Relaxed surfaces of Sc3GaO6 (R-3)

Miller indices refer to the conventional cell with roughly a = 8.9 Å, c = 10.3 Å. A slab's termination, or an adsorbate's site, needn't be the most stable one. Unless it was free, the lattice is the bulk crystal's, which may come from another functional.

A (0001) slab with H added as an adsorbate (12 Ga, 1 H, 72 O and 36 Sc atoms, net moment 1 μB), relaxed in r2SCAN with the first 81 atoms held:
121
Lattice="8.7728 0 0 0 15.1949 0 0 0 25.128" pbc="T T F"
Ga 0.011 0.009 6.398
O 3.253 11.249 6.909
O 7.676 3.694 7.029
O 1.73 4.8 6.995
O 8.114 6.764 7.005
O 6.144 12.407 6.965
O 3.75 14.261 6.987
O 7.156 0.219 7.065
O 1.001 1.294 7.11
O 0.629 13.702 7.116
O 5.377 8.941 7.43
O 5.029 6.062 7.462
O 2.697 7.794 7.475
Sc 5.121 0.381 7.651
Sc 2.163 3.029 7.677
Sc 1.513 11.791 7.665
Ga 4.377 12.568 7.659
Sc 5.86 4.322 7.784
Ga 8.753 5.142 7.758
Sc 0.741 7.952 7.832
Sc 6.495 10.512 7.754
Sc 3.566 9.488 8.144
Sc 3.108 5.954 8.18
Sc 6.449 7.347 8.152
Sc 7.366 13.405 8.247
Sc 7.929 2.127 8.266
Sc 2.238 14.85 8.271
O 3.416 1.304 8.363
O 5.891 2.224 8.386
O 3.836 3.903 8.392
O 7.8 9.005 8.413
O 1.494 9.938 8.4
O 8.249 11.616 8.383
O 2.585 12.906 8.944
O 0.71 3.311 8.981
O 7.122 5.257 9.022
O 1.013 6.336 9.034
O 5.007 11.191 8.979
O 5.53 14.168 8.95
Ga 4.379 2.513 9.633
Ga 8.771 10.155 9.622
O 8.032 1.536 10.282
O 3.393 6.197 10.285
O 6.09 7.424 10.275
O 3.694 9.166 10.253
O 7.792 13.806 10.267
O 1.698 15.044 10.251
O 2.872 2.718 10.845
O 5.357 3.748 10.801
O 0.582 8.681 10.774
O 7.221 10.381 10.8
O 0.933 11.35 10.848
O 4.959 1.11 10.871
Sc 5.126 10.61 10.935
Sc 5.781 14.388 10.948
Sc 0.806 3.006 10.967
Sc 6.619 5.458 10.96
Sc 1.397 6.737 10.973
Sc 2.209 12.979 10.953
Ga 0 0 11.314
Ga 4.386 7.597 11.314
Sc 2.992 0.807 11.68
Sc 6.564 2.216 11.675
Sc 3.647 4.585 11.693
Sc 7.375 8.458 11.655
Sc 2.154 9.737 11.668
Sc 7.966 12.189 11.661
O 7.84 3.845 11.78
O 1.552 4.814 11.828
O 3.416 11.447 11.827
O 5.901 12.477 11.783
O 3.814 14.085 11.757
O 8.191 6.513 11.854
O 5.38 8.998 12.343
O 0.741 13.659 12.346
O 7.075 0.151 12.377
O 0.981 1.389 12.361
O 5.079 6.029 12.375
O 2.683 7.771 12.353
Ga 0.002 5.04 13.006
Ga 4.393 12.682 12.995
O 3.767 4.035 13.643
O 7.786 8.826 13.622
O 1.608 9.863 13.613
O 8.08 11.824 13.64
O 3.262 1.073 13.665
O 6.16 2.288 13.667
O 0.522 3.607 14.239
O 7.271 5.267 14.23
O 0.947 6.25 14.244
O 4.929 11.286 14.237
O 2.87 12.963 14.222
O 5.343 13.872 14.261
Sc 6.583 0.318 14.387
Sc 1.35 1.736 14.401
Sc 2.379 7.817 14.412
Sc 0.83 13.181 14.389
Sc 5.188 5.643 14.476
Sc 5.636 9.273 14.469
Ga 8.724 10.198 14.707
Sc 7.938 7.19 14.775
Sc 2.88 10.905 14.807
Ga 4.387 2.579 14.929
Sc 2.264 4.644 14.868
Sc 6.608 12.236 14.947
Sc 7.267 3.336 14.955
Sc 3.618 14.832 14.967
O 6.034 7.396 15.149
O 3.385 6.255 15.18
O 3.706 9.142 15.174
O 8.157 1.453 15.403
O 7.803 13.941 15.394
O 1.554 14.989 15.425
O 5.02 0.911 15.637
O 2.621 2.79 15.641
O 7.026 10.414 15.616
O 1.093 11.5 15.575
O 5.514 3.92 15.688
O 0.605 8.496 15.762
Ga 8.749 0 16.476
H 0.729 8.721 16.688

A (0001) slab with H added as an adsorbate (12 Ga, 1 H, 72 O and 36 Sc atoms, net moment 1 μB), relaxed in r2SCAN with the first 81 atoms held:
121
Lattice="8.7728 0 0 0 15.1949 0 0 0 25.128" pbc="T T F"
Ga 0.011 0.009 6.398
O 3.253 11.249 6.909
O 7.676 3.694 7.029
O 1.73 4.8 6.995
O 8.114 6.764 7.005
O 6.144 12.407 6.965
O 3.75 14.261 6.987
O 7.156 0.219 7.065
O 1.001 1.294 7.11
O 0.629 13.702 7.116
O 5.377 8.941 7.43
O 5.029 6.062 7.462
O 2.697 7.794 7.475
Sc 5.121 0.381 7.651
Sc 2.163 3.029 7.677
Sc 1.513 11.791 7.665
Ga 4.377 12.568 7.659
Sc 5.86 4.322 7.784
Ga 8.753 5.142 7.758
Sc 0.741 7.952 7.832
Sc 6.495 10.512 7.754
Sc 3.566 9.488 8.144
Sc 3.108 5.954 8.18
Sc 6.449 7.347 8.152
Sc 7.366 13.405 8.247
Sc 7.929 2.127 8.266
Sc 2.238 14.85 8.271
O 3.416 1.304 8.363
O 5.891 2.224 8.386
O 3.836 3.903 8.392
O 7.8 9.005 8.413
O 1.494 9.938 8.4
O 8.249 11.616 8.383
O 2.585 12.906 8.944
O 0.71 3.311 8.981
O 7.122 5.257 9.022
O 1.013 6.336 9.034
O 5.007 11.191 8.979
O 5.53 14.168 8.95
Ga 4.379 2.513 9.633
Ga 8.771 10.155 9.622
O 8.032 1.536 10.282
O 3.393 6.197 10.285
O 6.09 7.424 10.275
O 3.694 9.166 10.253
O 7.792 13.806 10.267
O 1.698 15.044 10.251
O 2.872 2.718 10.845
O 5.357 3.748 10.801
O 0.582 8.681 10.774
O 7.221 10.381 10.8
O 0.933 11.35 10.848
O 4.959 1.11 10.871
Sc 5.126 10.61 10.935
Sc 5.781 14.388 10.948
Sc 0.806 3.006 10.967
Sc 6.619 5.458 10.96
Sc 1.397 6.737 10.973
Sc 2.209 12.979 10.953
Ga 0 0 11.314
Ga 4.386 7.597 11.314
Sc 2.992 0.807 11.68
Sc 6.564 2.216 11.675
Sc 3.647 4.585 11.693
Sc 7.375 8.458 11.655
Sc 2.154 9.737 11.668
Sc 7.966 12.189 11.661
O 7.84 3.845 11.78
O 1.552 4.814 11.828
O 3.416 11.447 11.827
O 5.901 12.477 11.783
O 3.814 14.085 11.757
O 8.191 6.513 11.854
O 5.38 8.998 12.343
O 0.741 13.659 12.346
O 7.075 0.151 12.377
O 0.981 1.389 12.361
O 5.079 6.029 12.375
O 2.683 7.771 12.353
Ga 0.002 5.04 13.006
Ga 4.393 12.682 12.995
O 3.784 4.044 13.646
O 7.677 8.749 13.646
O 1.647 9.895 13.617
O 8.091 11.82 13.638
O 3.28 1.086 13.667
O 6.171 2.291 13.671
O 0.523 3.606 14.242
O 0.975 6.216 14.235
O 4.957 11.283 14.225
O 2.887 12.944 14.231
O 7.269 5.301 14.267
O 5.356 13.866 14.257
Sc 6.596 0.311 14.388
Sc 1.353 1.732 14.399
Sc 5.171 5.548 14.425
Sc 5.672 9.351 14.397
Sc 0.835 13.149 14.381
Sc 2.345 7.852 14.466
Sc 2.899 10.893 14.841
Ga 4.387 2.545 14.931
Sc 2.275 4.651 14.883
Sc 8.082 7.227 14.869
Ga 0.022 10.095 14.878
Sc 6.652 12.237 14.939
Sc 7.286 3.336 14.96
Sc 3.627 14.818 14.961
O 3.439 6.246 15.197
O 3.788 9.125 15.165
O 8.166 1.453 15.407
O 6.01 7.395 15.405
O 7.821 13.942 15.39
O 1.568 14.988 15.411
O 5.028 0.891 15.643
O 2.627 2.791 15.637
O 0.668 8.447 15.633
O 7.042 10.408 15.619
O 1.116 11.508 15.6
O 5.512 3.897 15.679
H 5.37 7.499 16.12
Ga -0.001 15.188 16.471

A (0001) slab (12 Ga, 72 O and 36 Sc atoms), relaxed in HSE06+D4 with the first 81 atoms held:
120
Lattice="8.7728 0 0 0 15.1949 0 0 0 25.128" pbc="T T F"
Ga 0.011 0.009 6.398
O 3.253 11.249 6.909
O 7.676 3.694 7.029
O 1.73 4.8 6.995
O 8.114 6.764 7.005
O 6.144 12.407 6.965
O 3.75 14.261 6.987
O 7.156 0.219 7.065
O 1.001 1.294 7.11
O 0.629 13.702 7.116
O 5.377 8.941 7.43
O 5.029 6.062 7.462
O 2.697 7.794 7.475
Sc 5.121 0.381 7.651
Sc 2.163 3.029 7.677
Sc 1.513 11.791 7.665
Ga 4.377 12.568 7.659
Sc 5.86 4.322 7.784
Ga 8.753 5.142 7.758
Sc 0.741 7.952 7.832
Sc 6.495 10.512 7.754
Sc 3.566 9.488 8.144
Sc 3.108 5.954 8.18
Sc 6.449 7.347 8.152
Sc 7.366 13.405 8.247
Sc 7.929 2.127 8.266
Sc 2.238 14.85 8.271
O 3.416 1.304 8.363
O 5.891 2.224 8.386
O 3.836 3.903 8.392
O 7.8 9.005 8.413
O 1.494 9.938 8.4
O 8.249 11.616 8.383
O 2.585 12.906 8.944
O 0.71 3.311 8.981
O 7.122 5.257 9.022
O 1.013 6.336 9.034
O 5.007 11.191 8.979
O 5.53 14.168 8.95
Ga 4.379 2.513 9.633
Ga 8.771 10.155 9.622
O 8.032 1.536 10.282
O 3.393 6.197 10.285
O 6.09 7.424 10.275
O 3.694 9.166 10.253
O 7.792 13.806 10.267
O 1.698 15.044 10.251
O 2.872 2.718 10.845
O 5.357 3.748 10.801
O 0.582 8.681 10.774
O 7.221 10.381 10.8
O 0.933 11.35 10.848
O 4.959 1.11 10.871
Sc 5.126 10.61 10.935
Sc 5.781 14.388 10.948
Sc 0.806 3.006 10.967
Sc 6.619 5.458 10.96
Sc 1.397 6.737 10.973
Sc 2.209 12.979 10.953
Ga 0 0 11.314
Ga 4.386 7.597 11.314
Sc 2.992 0.807 11.68
Sc 6.564 2.216 11.675
Sc 3.647 4.585 11.693
Sc 7.375 8.458 11.655
Sc 2.154 9.737 11.668
Sc 7.966 12.189 11.661
O 7.84 3.845 11.78
O 1.552 4.814 11.828
O 3.416 11.447 11.827
O 5.901 12.477 11.783
O 3.814 14.085 11.757
O 8.191 6.513 11.854
O 5.38 8.998 12.343
O 0.741 13.659 12.346
O 7.075 0.151 12.377
O 0.981 1.389 12.361
O 5.079 6.029 12.375
O 2.683 7.771 12.353
Ga 0.002 5.04 13.006
Ga 4.393 12.682 12.995
O 3.769 4.001 13.622
O 7.756 8.863 13.569
O 1.649 9.934 13.58
O 8.073 11.889 13.622
O 3.232 1.034 13.653
O 6.186 2.277 13.659
O 0.523 3.581 14.232
O 7.282 5.257 14.215
O 0.972 6.188 14.202
O 4.936 11.295 14.225
O 2.882 12.969 14.228
Sc 6.523 0.345 14.33
Sc 0.847 13.058 14.333
O 5.352 13.891 14.251
Sc 1.41 1.798 14.352
Sc 5.664 9.241 14.426
Sc 5.213 5.711 14.462
Sc 2.325 7.843 14.453
Sc 2.281 4.685 14.828
Sc 8.032 7.244 14.752
Ga 0.021 10.051 14.836
Sc 2.915 10.868 14.8
Ga 4.393 2.628 14.937
Sc 7.259 3.4 14.916
Sc 6.612 12.167 14.905
Sc 3.644 14.814 14.933
O 3.399 6.246 15.149
O 6.084 7.404 15.107
O 3.74 9.135 15.119
O 8.134 1.488 15.469
O 7.776 13.897 15.477
O 1.616 14.986 15.521
O 5.006 0.929 15.597
O 2.628 2.801 15.621
O 0.653 8.425 15.577
O 7.045 10.408 15.588
O 1.108 11.493 15.555
O 5.53 3.938 15.673
Ga 8.761 15.186 16.169

A (0001) slab with H added as an adsorbate (12 Ga, 1 H, 72 O and 36 Sc atoms, net moment 1 μB), relaxed in HSE06+D4 with the first 81 atoms held:
121
Lattice="8.7728 0 0 0 15.1949 0 0 0 25.128" pbc="T T F"
Ga 0.011 0.009 6.398
O 3.253 11.249 6.909
O 7.676 3.694 7.029
O 1.73 4.8 6.995
O 8.114 6.764 7.005
O 6.144 12.407 6.965
O 3.75 14.261 6.987
O 7.156 0.219 7.065
O 1.001 1.294 7.11
O 0.629 13.702 7.116
O 5.377 8.941 7.43
O 5.029 6.062 7.462
O 2.697 7.794 7.475
Sc 5.121 0.381 7.651
Sc 2.163 3.029 7.677
Sc 1.513 11.791 7.665
Ga 4.377 12.568 7.659
Sc 5.86 4.322 7.784
Ga 8.753 5.142 7.758
Sc 0.741 7.952 7.832
Sc 6.495 10.512 7.754
Sc 3.566 9.488 8.144
Sc 3.108 5.954 8.18
Sc 6.449 7.347 8.152
Sc 7.366 13.405 8.247
Sc 7.929 2.127 8.266
Sc 2.238 14.85 8.271
O 3.416 1.304 8.363
O 5.891 2.224 8.386
O 3.836 3.903 8.392
O 7.8 9.005 8.413
O 1.494 9.938 8.4
O 8.249 11.616 8.383
O 2.585 12.906 8.944
O 0.71 3.311 8.981
O 7.122 5.257 9.022
O 1.013 6.336 9.034
O 5.007 11.191 8.979
O 5.53 14.168 8.95
Ga 4.379 2.513 9.633
Ga 8.771 10.155 9.622
O 8.032 1.536 10.282
O 3.393 6.197 10.285
O 6.09 7.424 10.275
O 3.694 9.166 10.253
O 7.792 13.806 10.267
O 1.698 15.044 10.251
O 2.872 2.718 10.845
O 5.357 3.748 10.801
O 0.582 8.681 10.774
O 7.221 10.381 10.8
O 0.933 11.35 10.848
O 4.959 1.11 10.871
Sc 5.126 10.61 10.935
Sc 5.781 14.388 10.948
Sc 0.806 3.006 10.967
Sc 6.619 5.458 10.96
Sc 1.397 6.737 10.973
Sc 2.209 12.979 10.953
Ga 0 0 11.314
Ga 4.386 7.597 11.314
Sc 2.992 0.807 11.68
Sc 6.564 2.216 11.675
Sc 3.647 4.585 11.693
Sc 7.375 8.458 11.655
Sc 2.154 9.737 11.668
Sc 7.966 12.189 11.661
O 7.84 3.845 11.78
O 1.552 4.814 11.828
O 3.416 11.447 11.827
O 5.901 12.477 11.783
O 3.814 14.085 11.757
O 8.191 6.513 11.854
O 5.38 8.998 12.343
O 0.741 13.659 12.346
O 7.075 0.151 12.377
O 0.981 1.389 12.361
O 5.079 6.029 12.375
O 2.683 7.771 12.353
Ga 0.002 5.04 13.006
Ga 4.393 12.682 12.995
O 3.253 1.078 13.645
O 6.159 2.278 13.646
O 3.773 4.039 13.622
O 7.784 8.829 13.601
O 1.609 9.857 13.594
O 8.088 11.83 13.619
O 0.523 3.609 14.228
O 7.272 5.265 14.218
O 0.946 6.252 14.233
O 4.929 11.288 14.226
O 2.87 12.96 14.211
O 5.34 13.872 14.25
Sc 6.575 0.318 14.363
Sc 1.352 1.742 14.376
Sc 2.38 7.814 14.394
Sc 5.636 9.274 14.449
Sc 0.833 13.177 14.365
Sc 5.191 5.644 14.457
Sc 7.935 7.189 14.733
Ga 8.725 10.201 14.673
Sc 2.266 4.647 14.827
Sc 2.882 10.901 14.769
Ga 4.386 2.579 14.898
Sc 7.269 3.333 14.913
Sc 6.61 12.24 14.906
Sc 3.612 14.831 14.926
O 3.385 6.249 15.138
O 6.039 7.398 15.105
O 3.704 9.145 15.133
O 7.805 13.941 15.349
O 8.154 1.451 15.358
O 1.552 14.992 15.381
O 1.102 11.497 15.534
O 5.006 0.905 15.596
O 2.621 2.802 15.6
O 5.525 3.912 15.646
O 7.027 10.427 15.574
O 0.593 8.49 15.726
Ga 8.748 0 16.427
H 0.712 8.699 16.653

A (0001) slab with H added as an adsorbate (12 Ga, 1 H, 72 O and 36 Sc atoms, net moment 1 μB), relaxed in HSE06+D4 with the first 81 atoms held:
121
Lattice="8.7728 0 0 0 15.1949 0 0 0 25.128" pbc="T T F"
Ga 0.011 0.009 6.398
O 3.253 11.249 6.909
O 7.676 3.694 7.029
O 1.73 4.8 6.995
O 8.114 6.764 7.005
O 6.144 12.407 6.965
O 3.75 14.261 6.987
O 7.156 0.219 7.065
O 1.001 1.294 7.11
O 0.629 13.702 7.116
O 5.377 8.941 7.43
O 5.029 6.062 7.462
O 2.697 7.794 7.475
Sc 5.121 0.381 7.651
Sc 2.163 3.029 7.677
Sc 1.513 11.791 7.665
Ga 4.377 12.568 7.659
Sc 5.86 4.322 7.784
Ga 8.753 5.142 7.758
Sc 0.741 7.952 7.832
Sc 6.495 10.512 7.754
Sc 3.566 9.488 8.144
Sc 3.108 5.954 8.18
Sc 6.449 7.347 8.152
Sc 7.366 13.405 8.247
Sc 7.929 2.127 8.266
Sc 2.238 14.85 8.271
O 3.416 1.304 8.363
O 5.891 2.224 8.386
O 3.836 3.903 8.392
O 7.8 9.005 8.413
O 1.494 9.938 8.4
O 8.249 11.616 8.383
O 2.585 12.906 8.944
O 0.71 3.311 8.981
O 7.122 5.257 9.022
O 1.013 6.336 9.034
O 5.007 11.191 8.979
O 5.53 14.168 8.95
Ga 4.379 2.513 9.633
Ga 8.771 10.155 9.622
O 8.032 1.536 10.282
O 3.393 6.197 10.285
O 6.09 7.424 10.275
O 3.694 9.166 10.253
O 7.792 13.806 10.267
O 1.698 15.044 10.251
O 2.872 2.718 10.845
O 5.357 3.748 10.801
O 0.582 8.681 10.774
O 7.221 10.381 10.8
O 0.933 11.35 10.848
O 4.959 1.11 10.871
Sc 5.126 10.61 10.935
Sc 5.781 14.388 10.948
Sc 0.806 3.006 10.967
Sc 6.619 5.458 10.96
Sc 1.397 6.737 10.973
Sc 2.209 12.979 10.953
Ga 0 0 11.314
Ga 4.386 7.597 11.314
Sc 2.992 0.807 11.68
Sc 6.564 2.216 11.675
Sc 3.647 4.585 11.693
Sc 7.375 8.458 11.655
Sc 2.154 9.737 11.668
Sc 7.966 12.189 11.661
O 7.84 3.845 11.78
O 1.552 4.814 11.828
O 3.416 11.447 11.827
O 5.901 12.477 11.783
O 3.814 14.085 11.757
O 8.191 6.513 11.854
O 5.38 8.998 12.343
O 0.741 13.659 12.346
O 7.075 0.151 12.377
O 0.981 1.389 12.361
O 5.079 6.029 12.375
O 2.683 7.771 12.353
Ga 0.002 5.04 13.006
Ga 4.393 12.682 12.995
O 3.271 1.09 13.647
O 3.791 4.048 13.626
O 7.668 8.752 13.627
O 1.647 9.889 13.597
O 8.099 11.826 13.618
O 6.17 2.281 13.65
O 0.525 3.607 14.232
O 0.973 6.216 14.223
O 4.957 11.286 14.215
O 2.887 12.941 14.22
O 5.354 13.867 14.246
O 7.269 5.299 14.255
Sc 6.588 0.31 14.365
Sc 1.356 1.737 14.375
Sc 5.173 5.543 14.404
Sc 2.345 7.85 14.446
Sc 5.672 9.357 14.376
Sc 0.837 13.143 14.357
Sc 2.278 4.655 14.843
Sc 8.079 7.226 14.828
Ga 0.022 10.095 14.846
Sc 2.901 10.889 14.802
Ga 4.387 2.544 14.899
Sc 7.288 3.331 14.918
Sc 6.654 12.243 14.897
Sc 3.62 14.817 14.92
O 3.786 9.128 15.124
O 3.44 6.241 15.156
O 7.823 13.943 15.345
O 8.164 1.45 15.362
O 6.011 7.397 15.365
O 1.566 14.99 15.366
O 5.015 0.884 15.602
O 2.627 2.803 15.596
O 5.523 3.888 15.639
O 0.659 8.441 15.591
O 7.043 10.422 15.577
O 1.126 11.502 15.559
H 5.385 7.495 16.089
Ga 8.772 15.188 16.424
